Relaxed structures: Fm-3m RbBr(100) on I4/mmm Sr4P2O(001)

1 cell of RbBr(100) on 1 of Sr4P2O(001), with [01-1] along [010]; the film is strained by −1.1% and −1.1% in the plane and +0.4% along its normal. The learned potential PET-MAD placed the film on the substrate, for up to three pairs of terminations. DFT then relaxed up to 6 Å on each side of the interface, with the rest of the substrate held and the rest of the film rigid, and the same atoms of each slab alone.

The interface (6 Br, 3 O, 6 P, 6 Rb and 12 Sr atoms), relaxed in r2SCAN+rVV10:
33
Lattice="4.796 0 0 0 4.796 0 0 0 56" pbc="T T F"
Sr 0.003 0.01 7.142
P 2.391 2.393 7.708
O 4.795 4.795 9.734
Sr 2.397 0 9.851
Sr 4.793 2.398 9.854
P 2.398 2.398 12.062
Sr 0 0 12.698
Sr 2.398 2.398 15.09
P 0 0 15.726
Sr 2.398 0 17.881
Sr 0 2.398 17.881
O 2.398 2.398 17.881
P 0 0 20.036
Sr 2.398 2.398 20.672
Sr 0 0 23.064
P 2.398 2.398 23.7
Sr 2.399 0.001 25.882
Sr 0 2.399 25.882
O 0.001 0.001 25.952
P 2.399 2.399 28.03
Sr 0.003 0.003 28.583
Rb 2.405 2.405 31.538
Br 0.007 0.007 31.679
Br 2.417 2.43 35.043
Rb 0.019 0.032 35.092
Br 0.034 0.039 38.501
Rb 2.432 2.437 38.501
Rb 0.034 0.039 41.943
Br 2.432 2.437 41.943
Br 0.03 0.04 45.385
Rb 2.443 2.446 45.393
Rb 0.034 0.04 48.819
Br 2.431 2.437 48.818

The strained slab of Fm-3m RbBr(100) alone (6 Br and 6 Rb atoms), relaxed in r2SCAN+rVV10:
12
Lattice="4.796 0 0 0 4.796 0 0 0 30.24" pbc="T T F"
Br 0.05 0.071 6.53
Rb 2.449 2.468 6.527
Rb 0.048 0.051 9.944
Br 2.445 2.452 9.953
Br 0.049 0.046 13.395
Rb 2.447 2.444 13.395
Rb 0.049 0.046 16.837
Br 2.447 2.444 16.837
Br 0.045 0.047 20.279
Rb 2.458 2.453 20.286
Rb 0.049 0.047 23.713
Br 2.446 2.443 23.712
